Relaxed structures from a DFT study of an S vacancy near the interface of h-BN on monolayer MoS2

They can include metastable forms and reference structures, such as a clean host or a free molecule. Learned potentials proposed many of the starting structures, and made any amorphous part.

A reaction's end (B126H2Mo26N126S51), relaxed in HSE06+D3(BJ):
331
Lattice="11.4384 0 0 0 19.8119 0 0 0 16.3476" pbc="T T T"
S 2.509 0.325 1.514
S 10.865 1.099 1.547
S 7.766 1.892 1.491
S 4.716 2.641 1.51
S 1.627 3.409 1.519
S 3.835 5.686 1.549
S 6.457 16.315 1.542
S 8.655 18.571 1.498
S 5.58 19.376 1.521
S 10.028 4.125 1.555
S 6.935 4.915 1.55
S 0.754 6.435 1.565
S 9.132 7.185 1.57
S 6.045 7.96 1.566
S 2.954 8.723 1.568
S 11.316 9.479 1.573
S 8.241 10.237 1.573
S 5.155 11.002 1.57
S 2.071 11.768 1.573
S 10.432 12.529 1.572
S 7.351 13.282 1.565
S 4.266 14.045 1.565
S 1.188 14.828 1.57
S 9.553 15.578 1.561
S 3.38 17.096 1.553
S 0.319 17.902 1.557
Mo 9.035 0.562 3.007
Mo 6.025 1.356 3.04
Mo 2.959 2.122 3.036
Mo 11.396 2.83 3.067
Mo 8.245 3.612 3.073
Mo 5.161 4.402 3.068
Mo 2.082 5.16 3.087
Mo 10.446 5.901 3.098
Mo 7.367 6.681 3.095
Mo 4.279 7.45 3.094
Mo 1.198 8.207 3.103
Mo 9.561 8.963 3.106
Mo 6.479 9.733 3.103
Mo 3.394 10.497 3.103
Mo 0.314 11.258 3.106
Mo 8.673 12.019 3.103
Mo 5.592 12.782 3.1
Mo 2.508 13.552 3.103
Mo 10.869 14.315 3.101
Mo 7.786 15.07 3.088
Mo 4.705 15.831 3.087
Mo 1.623 16.619 3.094
Mo 9.979 17.379 3.078
Mo 6.901 18.105 3.054
Mo 3.827 18.886 3.069
Mo 0.792 19.73 3.068
H 0.275 1.347 4.143
H 10.045 0.84 4.315
S 2.531 0.375 4.604
S 7.786 1.831 4.579
S 4.713 2.616 4.582
S 1.668 3.363 4.611
S 10.034 4.062 4.595
S 6.926 4.887 4.608
S 3.846 5.663 4.615
S 0.763 6.421 4.63
S 9.127 7.174 4.634
S 6.042 7.951 4.63
S 2.96 8.715 4.633
S 11.318 9.476 4.639
S 8.238 10.239 4.636
S 5.157 11.004 4.635
S 2.074 11.769 4.637
S 10.43 12.534 4.636
S 7.351 13.296 4.63
S 4.272 14.058 4.63
S 1.187 14.839 4.632
S 9.545 15.6 4.619
S 6.466 16.348 4.612
S 3.392 17.118 4.617
S 0.3 17.957 4.594
S 8.648 18.64 4.586
S 5.594 19.394 4.584
B 11.206 1.151 7.828
N 1.13 1.623 7.833
N 10.117 2.095 7.836
N 10.934 19.547 7.834
B 4.671 0.208 7.877
N 8.483 0.208 7.854
B 2.22 0.679 7.856
N 6.033 0.68 7.883
N 3.582 1.152 7.878
B 8.754 1.624 7.868
B 6.305 2.095 7.921
B 3.855 2.567 7.908
N 7.666 2.568 7.923
B 1.403 3.039 7.861
N 5.216 3.038 7.949
N 2.766 3.51 7.901
B 10.389 3.511 7.872
N 0.313 3.982 7.866
N 9.3 4.454 7.927
B 3.038 4.925 7.925
B 0.585 5.397 7.888
N 1.948 5.868 7.901
B 9.572 5.869 7.933
N 10.933 6.34 7.901
B 2.22 7.283 7.904
N 3.582 7.754 7.927
B 11.206 7.755 7.898
N 1.13 8.227 7.889
B 8.755 8.226 7.933
B 6.304 8.697 7.941
N 10.117 8.699 7.908
B 3.853 9.17 7.918
N 7.665 9.169 7.928
B 1.402 9.643 7.909
N 5.215 9.641 7.919
N 2.764 10.115 7.915
B 10.39 10.114 7.917
N 0.313 10.587 7.927
B 7.939 10.585 7.912
B 5.487 11.057 7.909
N 9.301 11.058 7.921
B 3.036 11.53 7.939
N 6.849 11.529 7.901
N 4.397 12.002 7.925
B 9.574 12.473 7.944
B 7.122 12.944 7.907
B 4.669 13.417 7.931
N 8.484 13.416 7.929
N 6.032 13.888 7.908
B 8.757 14.831 7.93
B 6.304 15.303 7.898
B 3.852 15.774 7.94
N 7.667 15.773 7.895
N 5.214 16.246 7.898
N 2.763 16.718 7.948
B 10.39 16.716 7.93
N 0.312 17.189 7.937
B 7.939 17.189 7.876
B 5.487 17.661 7.874
N 9.301 17.66 7.881
B 3.036 18.131 7.898
N 6.849 18.132 7.856
B 0.585 18.603 7.878
N 4.397 18.604 7.874
N 1.946 19.075 7.873
B 9.572 19.076 7.852
B 7.121 19.548 7.863
B 7.938 3.982 7.953
B 5.488 4.453 7.978
N 6.849 4.925 7.995
N 4.399 5.396 7.97
B 7.121 6.339 7.984
B 4.671 6.811 7.962
N 8.482 6.811 7.963
N 6.032 7.282 7.977
B 0.586 12.002 7.966
N 1.947 12.474 7.978
N 10.935 12.945 7.983
B 2.219 13.889 7.991
N 3.58 14.36 7.966
B 11.207 14.359 7.993
N 1.13 14.832 8.01
N 10.118 15.302 7.966
B 1.401 16.246 7.971
N 4.669 0.204 11.233
B 8.482 0.204 11.229
N 2.218 0.676 11.23
B 6.031 0.675 11.232
B 3.579 1.147 11.232
N 11.205 1.147 11.226
B 1.128 1.619 11.23
N 8.754 1.619 11.227
N 6.303 2.091 11.232
B 10.116 2.091 11.229
N 3.852 2.562 11.235
B 7.665 2.562 11.233
N 1.401 3.034 11.235
B 5.214 3.034 11.237
B 2.762 3.506 11.239
N 10.388 3.506 11.235
B 0.311 3.977 11.239
N 7.937 3.977 11.239
N 5.486 4.449 11.244
B 9.299 4.449 11.241
N 3.034 4.921 11.248
B 6.848 4.921 11.246
N 0.584 5.393 11.248
B 7.664 15.77 11.25
N 1.401 16.242 11.248
B 5.213 16.242 11.249
B 2.762 16.714 11.246
N 10.388 16.714 11.243
B 0.311 17.185 11.241
N 7.937 17.185 11.241
N 5.486 17.657 11.241
B 9.299 17.657 11.237
N 3.035 18.129 11.238
B 6.848 18.129 11.237
N 0.584 18.601 11.233
B 4.396 18.601 11.237
B 1.945 19.072 11.234
N 9.571 19.072 11.229
N 7.12 19.544 11.231
B 10.933 19.544 11.229
B 4.396 5.393 11.251
B 1.945 5.864 11.253
N 9.571 5.864 11.251
N 7.12 6.336 11.255
B 10.933 6.336 11.254
N 4.669 6.808 11.259
B 8.482 6.808 11.257
N 2.217 7.279 11.261
B 6.03 7.28 11.261
B 3.579 7.751 11.263
N 11.205 7.751 11.262
B 1.128 8.223 11.265
N 8.754 8.223 11.264
N 6.303 8.695 11.267
B 10.116 8.695 11.266
N 3.852 9.166 11.269
B 7.665 9.166 11.267
N 1.401 9.638 11.269
B 5.213 9.638 11.269
B 2.762 10.11 11.27
N 10.388 10.11 11.269
B 0.311 10.582 11.269
N 7.937 10.582 11.27
N 5.486 11.053 11.27
B 9.299 11.053 11.269
N 3.035 11.525 11.27
B 6.848 11.525 11.268
N 0.584 11.996 11.268
B 4.396 11.996 11.268
B 1.945 12.468 11.267
N 9.571 12.468 11.267
N 7.12 12.94 11.265
B 10.933 12.94 11.265
N 4.669 13.412 11.264
B 8.481 13.412 11.262
N 2.218 13.883 11.262
B 6.03 13.883 11.261
B 3.579 14.355 11.259
N 11.205 14.355 11.259
B 1.128 14.827 11.256
N 8.754 14.827 11.255
N 6.303 15.299 11.253
B 10.116 15.299 11.252
N 3.852 15.77 11.252
B 6.302 2.088 14.534
N 7.663 2.56 14.52
N 5.213 3.031 14.518
B 7.935 3.974 14.515
B 5.485 4.445 14.511
N 9.296 4.446 14.545
N 6.846 4.917 14.498
N 4.396 5.388 14.538
B 7.118 6.332 14.533
B 2.216 13.88 14.541
B 11.204 14.351 14.531
N 1.127 14.823 14.512
N 10.115 15.294 14.541
B 1.399 16.237 14.527
N 2.76 16.709 14.547
B 10.387 16.709 14.549
N 0.309 17.18 14.536
B 4.668 0.2 14.588
N 8.48 0.201 14.587
B 2.216 0.671 14.595
N 6.029 0.673 14.575
N 3.578 1.144 14.586
B 11.203 1.143 14.599
N 1.127 1.615 14.607
B 8.752 1.616 14.563
N 10.113 2.088 14.582
B 3.852 2.559 14.561
B 1.399 3.03 14.6
N 2.762 3.502 14.579
B 10.385 3.503 14.578
N 0.309 3.974 14.601
B 3.034 4.917 14.575
B 0.582 5.389 14.611
N 1.944 5.86 14.612
B 9.568 5.86 14.572
N 10.93 6.332 14.614
B 4.668 6.803 14.565
N 8.479 6.803 14.562
B 2.217 7.275 14.625
N 6.029 7.275 14.555
N 3.578 7.746 14.61
B 11.203 7.747 14.634
N 1.127 8.219 14.649
B 8.752 8.218 14.604
B 6.301 8.689 14.601
N 10.113 8.69 14.633
B 3.85 9.162 14.625
N 7.662 9.161 14.616
B 1.399 9.635 14.635
N 5.212 9.633 14.626
N 2.761 10.107 14.63
B 10.387 10.106 14.628
N 0.31 10.579 14.62
B 7.936 10.577 14.633
B 5.484 11.049 14.635
N 9.298 11.05 14.624
B 3.033 11.522 14.605
N 6.846 11.521 14.642
B 0.583 11.994 14.578
N 4.394 11.994 14.618
N 1.944 12.466 14.565
B 9.571 12.465 14.595
B 7.119 12.937 14.627
N 10.932 12.936 14.556
B 4.666 13.409 14.602
N 8.481 13.408 14.602
N 6.029 13.88 14.62
N 3.577 14.352 14.561
B 8.754 14.823 14.583
B 6.301 15.295 14.612
B 3.849 15.767 14.568
N 7.664 15.766 14.605
N 5.211 16.238 14.601
B 7.936 17.181 14.6
B 5.484 17.653 14.607
N 9.298 17.652 14.577
B 3.032 18.124 14.575
N 6.846 18.125 14.615
B 0.581 18.595 14.571
N 4.394 18.597 14.598
N 1.943 19.067 14.581
B 9.569 19.068 14.587
B 7.118 19.541 14.593
N 10.931 19.539 14.589

A reaction's end (B126Mo26N126S51), relaxed in HSE06+D3(BJ):
329
Lattice="11.4384 0 0 0 19.8119 0 0 0 16.3476" pbc="T T T"
S 1.715 0.343 1.525
S 10.094 1.121 1.492
S 7.024 1.857 1.519
S 3.936 2.638 1.542
S 0.832 3.409 1.523
S 9.243 4.16 1.522
S 6.136 4.929 1.543
S 10.992 17.916 1.528
S 7.888 18.683 1.527
S 3.05 5.692 1.555
S 11.418 6.457 1.563
S 8.342 7.215 1.561
S 5.255 7.981 1.562
S 2.179 8.747 1.568
S 10.539 9.509 1.57
S 7.458 10.266 1.569
S 4.377 11.032 1.57
S 1.298 11.801 1.573
S 9.658 12.559 1.568
S 6.577 13.32 1.569
S 3.496 14.087 1.573
S 0.418 14.856 1.567
S 8.778 15.613 1.555
S 5.697 16.379 1.565
S 2.614 17.134 1.566
S 4.809 19.413 1.556
Mo 8.385 0.634 3.031
Mo 10.523 2.846 3.029
Mo 11.376 19.708 3.034
Mo 5.263 1.373 3.077
Mo 2.15 2.128 3.055
Mo 7.477 3.637 3.052
Mo 4.374 4.414 3.076
Mo 1.287 5.172 3.086
Mo 9.662 5.93 3.088
Mo 6.579 6.701 3.087
Mo 3.496 7.465 3.094
Mo 0.419 8.232 3.1
Mo 8.778 8.991 3.1
Mo 5.697 9.756 3.1
Mo 2.618 10.524 3.103
Mo 10.976 11.289 3.102
Mo 7.898 12.049 3.1
Mo 4.818 12.813 3.103
Mo 1.734 13.584 3.104
Mo 10.097 14.348 3.095
Mo 7.02 15.11 3.094
Mo 3.938 15.871 3.103
Mo 0.852 16.645 3.094
Mo 9.223 17.422 3.062
Mo 6.142 18.165 3.09
Mo 3.041 18.914 3.09
S 1.663 0.39 4.595
S 7.082 1.872 4.587
S 3.923 2.635 4.598
S 0.808 3.344 4.591
S 9.23 4.087 4.59
S 6.148 4.903 4.598
S 3.055 5.673 4.617
S 11.417 6.442 4.626
S 8.337 7.198 4.624
S 5.259 7.968 4.625
S 2.182 8.739 4.631
S 10.537 9.506 4.633
S 7.458 10.265 4.631
S 4.38 11.029 4.634
S 1.297 11.8 4.635
S 9.657 12.567 4.63
S 6.583 13.327 4.63
S 3.497 14.089 4.635
S 0.409 14.867 4.631
S 8.785 15.642 4.612
S 5.709 16.388 4.629
S 2.609 17.146 4.631
S 10.947 17.973 4.599
S 7.951 18.713 4.596
S 4.81 19.429 4.622
N 11.172 19.537 7.846
B 4.907 0.196 7.893
N 8.72 0.197 7.852
B 2.456 0.669 7.878
N 6.269 0.668 7.874
B 0.005 1.141 7.858
N 3.818 1.14 7.877
N 1.367 1.613 7.875
B 8.992 1.613 7.865
B 6.542 2.084 7.875
N 10.354 2.085 7.864
B 4.09 2.556 7.873
N 7.904 2.557 7.889
B 1.639 3.029 7.9
N 5.452 3.028 7.873
N 3 3.5 7.891
B 10.627 3.5 7.923
N 0.549 3.972 7.939
B 8.176 3.971 7.926
B 5.725 4.443 7.893
B 3.272 4.915 7.905
N 7.087 4.914 7.926
N 4.635 5.386 7.893
N 2.183 5.858 7.94
B 7.359 6.329 7.941
B 4.907 6.801 7.898
B 2.455 7.273 7.928
N 6.27 7.272 7.912
N 3.817 7.745 7.897
N 1.365 8.216 7.944
B 6.542 8.688 7.91
B 4.09 9.16 7.897
N 7.903 9.159 7.926
B 1.638 9.631 7.92
N 5.452 9.632 7.895
N 3.001 10.104 7.905
B 10.626 10.102 7.925
N 0.549 10.574 7.915
B 8.175 10.575 7.915
B 5.724 11.047 7.92
N 9.537 11.046 7.909
B 3.274 11.519 7.929
N 7.086 11.519 7.921
B 0.823 11.99 7.914
N 4.635 11.991 7.946
N 2.185 12.462 7.938
B 9.809 12.462 7.904
B 7.357 12.934 7.941
N 11.172 12.933 7.903
N 8.719 13.406 7.92
B 0.006 14.349 7.912
N 1.368 14.82 7.945
B 8.991 14.821 7.919
N 10.354 15.292 7.899
N 7.902 15.764 7.943
B 1.64 16.235 7.939
B 10.626 16.706 7.885
N 0.55 17.178 7.891
B 8.174 17.178 7.909
N 9.536 17.65 7.87
B 3.273 18.121 7.938
N 7.085 18.122 7.914
B 0.822 18.593 7.875
N 4.634 18.593 7.939
N 2.184 19.064 7.891
B 9.809 19.065 7.852
B 7.358 19.537 7.878
N 9.538 4.442 7.96
B 0.821 5.387 7.964
B 9.809 5.857 7.986
N 11.171 6.329 7.997
N 8.72 6.8 7.98
B 0.004 7.744 7.973
B 8.992 8.215 7.959
N 10.353 8.687 7.962
B 4.907 13.406 7.983
B 2.457 13.877 7.965
N 6.269 13.878 7.983
N 3.818 14.349 8.004
B 6.54 15.293 7.981
B 4.09 15.764 8.002
N 5.451 16.236 8.002
N 3.001 16.706 7.976
B 5.723 17.65 7.956
N 4.907 0.194 11.24
B 8.72 0.194 11.235
N 2.456 0.665 11.237
B 6.268 0.665 11.238
N 0.005 1.137 11.232
B 3.817 1.137 11.239
B 1.366 1.609 11.235
N 8.992 1.609 11.232
N 6.541 2.08 11.237
B 10.354 2.08 11.233
N 4.09 2.552 11.24
B 7.902 2.552 11.235
N 1.639 3.024 11.237
B 5.451 3.024 11.24
B 3 3.495 11.241
N 10.626 3.495 11.235
B 0.549 3.967 11.24
N 8.175 3.967 11.239
N 5.724 4.439 11.245
B 9.537 4.439 11.241
N 3.273 4.91 11.248
B 7.085 4.91 11.246
N 0.822 5.382 11.247
N 9.809 5.854 11.249
N 10.626 16.703 11.25
B 0.549 17.175 11.249
N 8.175 17.175 11.248
N 5.724 17.647 11.249
B 9.537 17.647 11.245
N 3.273 18.119 11.247
B 7.086 18.119 11.245
N 0.822 18.59 11.241
B 4.634 18.59 11.245
B 2.183 19.062 11.242
N 9.809 19.062 11.237
N 7.358 19.534 11.238
B 11.171 19.534 11.236
B 4.634 5.382 11.25
B 2.183 5.854 11.251
N 7.358 6.326 11.254
B 11.171 6.326 11.252
N 4.907 6.797 11.257
B 8.719 6.797 11.255
N 2.456 7.269 11.259
B 6.268 7.269 11.259
N 0.005 7.741 11.26
B 3.817 7.741 11.261
B 1.366 8.213 11.262
N 8.992 8.213 11.262
N 6.541 8.684 11.265
B 10.354 8.684 11.264
N 4.09 9.156 11.267
B 7.903 9.156 11.266
N 1.639 9.628 11.268
B 5.451 9.628 11.267
B 3 10.099 11.268
N 10.626 10.1 11.268
B 0.549 10.571 11.268
N 8.175 10.571 11.269
N 5.724 11.043 11.27
B 9.537 11.043 11.269
N 3.273 11.514 11.27
B 7.086 11.514 11.269
N 0.821 11.986 11.269
B 4.634 11.986 11.269
B 2.183 12.458 11.268
N 9.809 12.458 11.268
N 7.358 12.929 11.267
B 11.171 12.93 11.267
N 4.907 13.401 11.267
B 8.72 13.401 11.265
N 2.455 13.873 11.265
B 6.269 13.873 11.265
N 0.004 14.345 11.262
B 3.817 14.345 11.264
B 1.366 14.816 11.261
N 8.992 14.816 11.26
N 6.541 15.288 11.26
B 10.354 15.288 11.258
N 4.09 15.76 11.259
B 7.903 15.76 11.256
N 1.638 16.232 11.255
B 5.451 16.232 11.256
B 3 16.703 11.253
B 10.626 3.493 14.521
N 0.549 3.964 14.523
B 8.176 3.963 14.543
N 9.537 4.435 14.504
B 0.82 5.379 14.529
B 9.809 5.85 14.511
N 11.17 6.322 14.512
N 8.72 6.793 14.538
N 3.818 14.341 14.534
B 6.54 15.285 14.542
B 4.09 15.755 14.523
N 5.45 16.227 14.517
N 3 16.698 14.537
B 5.723 17.642 14.543
B 4.906 0.188 14.587
N 8.719 0.19 14.598
B 2.455 0.661 14.594
N 6.268 0.66 14.594
B 0.004 1.134 14.582
N 3.817 1.132 14.603
N 1.366 1.605 14.583
B 8.992 1.605 14.572
B 6.541 2.076 14.594
N 10.354 2.078 14.552
B 4.089 2.548 14.608
N 7.903 2.548 14.567
B 1.637 3.021 14.566
N 5.452 3.02 14.608
N 2.999 3.492 14.591
B 5.724 4.435 14.598
B 3.271 4.907 14.592
N 7.086 4.906 14.565
N 4.634 5.378 14.611
N 2.182 5.85 14.566
B 7.358 6.321 14.57
B 4.906 6.793 14.621
B 2.454 7.265 14.596
N 6.269 7.264 14.613
B 0.003 7.736 14.556
N 3.816 7.736 14.632
N 1.365 8.208 14.589
B 8.991 8.207 14.573
B 6.541 8.68 14.625
N 10.353 8.679 14.575
B 4.089 9.152 14.641
N 7.902 9.151 14.613
B 1.638 9.623 14.621
N 5.451 9.624 14.645
N 3 10.096 14.637
B 10.625 10.094 14.617
N 0.548 10.567 14.629
B 8.174 10.567 14.627
B 5.723 11.04 14.623
N 9.536 11.038 14.634
B 3.273 11.511 14.615
N 7.085 11.511 14.621
B 0.822 11.982 14.629
N 4.635 11.983 14.598
N 2.184 12.454 14.605
B 9.808 12.454 14.636
B 7.357 12.927 14.598
N 11.171 12.926 14.635
B 4.907 13.398 14.558
N 8.719 13.398 14.616
B 2.457 13.869 14.572
N 6.268 13.87 14.553
B 0.005 14.341 14.616
N 1.367 14.812 14.582
B 8.991 14.813 14.604
N 10.353 15.284 14.617
N 7.901 15.756 14.57
B 1.639 16.227 14.571
B 10.626 16.699 14.611
N 0.55 17.17 14.599
B 8.173 17.171 14.582
N 9.535 17.643 14.611
B 3.272 18.113 14.557
N 7.084 18.114 14.568
B 0.821 18.586 14.598
N 4.633 18.585 14.555
N 2.183 19.057 14.585
B 9.808 19.058 14.607
B 7.357 19.529 14.588
N 11.171 19.53 14.608
